Relaxed surfaces of Mg2AgInSe4 (Pmn21)

Miller indices refer to the conventional cell with roughly a = 8.4 Å, b = 7.3 Å, c = 6.9 Å. A slab's termination, or an adsorbate's site, needn't be the most stable one. Unless it was free, the lattice is the bulk crystal's, which may come from another functional.

A (110) slab (4 Ag, 4 In, 8 Mg and 16 Se atoms), relaxed in r2SCAN+rVV10:
32
Lattice="6.9195 0 0 0 11.2144 0 0 0 24.5398" pbc="T T F"
Se 0.769 2.578 7.092
Se 4.384 10.996 7.524
Ag 3.166 2.027 7.835
Mg 6.687 0.549 8.125
Se 0.886 6.55 8.48
In 0.117 4.14 8.993
Se 4.395 4.052 9.086
Mg 3.256 6.284 9.211
Se 0.936 10.316 9.842
In 3.535 10.427 9.851
Mg 0.051 7.985 10.425
Se 4.407 8.058 10.536
Mg 3.548 3.153 11.342
Se 0.971 3.295 11.321
Ag 0.052 0.824 11.642
Se 4.322 0.762 11.795
Se 0.862 7.198 12.744
Ag 3.512 7.136 12.898
Se 4.431 4.664 13.219
Mg 0.089 4.807 13.198
Se 0.948 11.116 14.004
Mg 3.511 11.189 14.115
In 0.075 8.747 14.689
Se 4.395 8.858 14.698
Mg 6.716 1.676 15.329
In 3.577 3.819 15.546
Se 0.935 3.908 15.453
Se 4.346 1.409 16.059
Mg 3.228 7.411 16.415
Ag 6.625 5.933 16.705
Se 0.925 8.178 17.016
Se 4.229 5.382 17.448

A (100) slab (4 Ag, 4 In, 8 Mg and 16 Se atoms), relaxed in r2SCAN+rVV10 with the first 16 atoms held:
32
Lattice="6.9195 0 0 0 7.2635 0 0 0 29.3725" pbc="T T F"
Se 0.895 2.446 11.472
Mg 3.466 2.412 11.497
Se 4.355 4.818 11.512
Mg 0.006 4.852 11.487
Se 4.249 1.207 13.628
Ag 6.893 1.191 13.628
Se 0.87 5.952 13.628
In 3.464 6.006 13.628
Se 4.355 4.818 15.744
Se 0.895 2.446 15.784
Mg 3.466 2.412 15.759
Mg 0.006 4.852 15.77
In 0.005 1.257 17.9
Se 4.33 1.311 17.9
Se 0.789 6.057 17.9
Ag 3.433 6.073 17.9
Se 4.269 5.015 6.811
Se 0.835 2.431 7.199
Mg 6.545 4.624 7.65
Mg 3.253 2.979 7.755
Ag 3.584 5.865 9.163
In 6.911 1.258 9.338
Se 4.296 1.275 9.356
Se 0.844 6.062 9.373
Se 0.901 2.432 20.015
Se 4.389 4.797 20.038
Mg 3.486 2.406 20.075
Mg 0.045 4.87 20.082
Ag 6.638 0.666 21.587
In 3.14 6.385 21.61
Se 4.21 1.283 22.242
Se 0.84 5.735 22.334

A (010) slab (4 Ag, 4 In, 8 Mg and 16 Se atoms), relaxed in r2SCAN+rVV10:
32
Lattice="6.9195 0 0 0 8.5443 0 0 0 26.5459" pbc="T T F"
Se 4.006 0 6.906
Se 4.315 4.272 7.209
Ag 6.337 0 7.854
In 6.685 4.272 7.974
Mg 3.593 2.014 8.298
Mg 3.593 6.53 8.298
Se 0.946 2.088 8.482
Se 0.946 6.456 8.482
Se 4.439 2.116 10.772
Se 4.439 6.428 10.772
Mg 0.091 2.096 10.931
Mg 0.091 6.448 10.931
In 3.582 0 11.982
Ag 3.5 4.272 12.004
Se 0.981 0 12.05
Se 0.861 4.272 12.073
Ag 0.04 0 14.542
Se 4.321 0 14.473
Se 4.441 4.272 14.496
In 0.122 4.272 14.564
Mg 3.55 2.176 15.615
Mg 3.55 6.368 15.615
Se 0.979 2.156 15.774
Se 0.979 6.388 15.774
Se 4.406 2.184 18.064
Se 4.406 6.36 18.064
Mg 0.133 2.258 18.248
Mg 0.133 6.287 18.248
In 3.226 0 18.572
Ag 2.877 4.272 18.692
Se 0.855 0 19.337
Se 0.546 4.272 19.64

A (120) slab (8 Ag, 8 In, 16 Mg and 32 Se atoms), relaxed in r2SCAN+rVV10:
64
Lattice="6.9195 0 0 0 18.5682 0 0 0 27.1264" pbc="T T F"
Se 4.293 1.447 7.207
Se 0.852 4.005 7.428
Se 4.395 8.754 7.715
In 6.673 1.792 7.95
Mg 3.204 3.489 8.187
Se 0.849 11.503 8.207
Se 4.087 16.002 8.474
Mg 6.685 9.298 8.569
Ag 3.287 10.845 8.79
Mg 3.579 18.327 9.088
Se 0.921 18.518 9.206
Ag 6.382 16.194 9.47
Mg 0.05 5.021 9.692
Se 4.414 5.059 9.68
Se 0.933 7.384 9.788
In 3.528 7.554 9.77
In 0.129 12.358 10.496
Se 4.437 12.359 10.608
Mg 3.601 14.801 10.601
Se 1.016 14.758 10.936
Se 4.394 0.93 11.288
Mg 0.058 0.944 11.452
Ag 3.469 3.403 11.535
Se 0.814 3.419 11.577
Ag 0.066 8.365 12.125
Se 4.331 8.387 12.086
Se 0.988 10.833 12.436
Mg 3.556 10.832 12.449
Se 4.407 15.637 12.979
Mg 0.06 15.623 13.135
Se 0.932 18.047 13.319
In 3.535 18.035 13.267
Se 4.392 4.453 13.807
In 0.075 4.465 13.86
Mg 3.52 6.877 13.991
Se 0.948 6.863 14.147
Mg 0.096 11.668 14.677
Se 4.447 11.667 14.69
Se 0.871 14.112 15.041
Ag 3.526 14.135 15.002
Se 4.274 0.513 15.549
Ag 0.009 0.529 15.591
Mg 3.518 2.988 15.674
Se 0.934 3.002 15.838
Se 4.476 7.742 16.191
Mg 0.141 7.699 16.525
Se 0.977 10.141 16.518
In 3.589 10.142 16.63
Se 4.393 15.116 17.339
In 0.068 14.946 17.356
Se 0.955 17.44 17.446
Mg 3.51 17.479 17.434
Ag 2.922 6.305 17.656
Se 4.38 3.982 17.92
Mg 0.12 4.173 18.038
Ag 6.746 11.655 18.336
Mg 3.225 13.202 18.558
Se 0.627 6.498 18.653
Mg 6.664 0.443 18.939
Se 4.309 10.996 18.919
In 3.214 2.14 19.176
Se 0.936 13.746 19.412
Se 4.312 18.495 19.698
Se 0.833 2.485 19.92
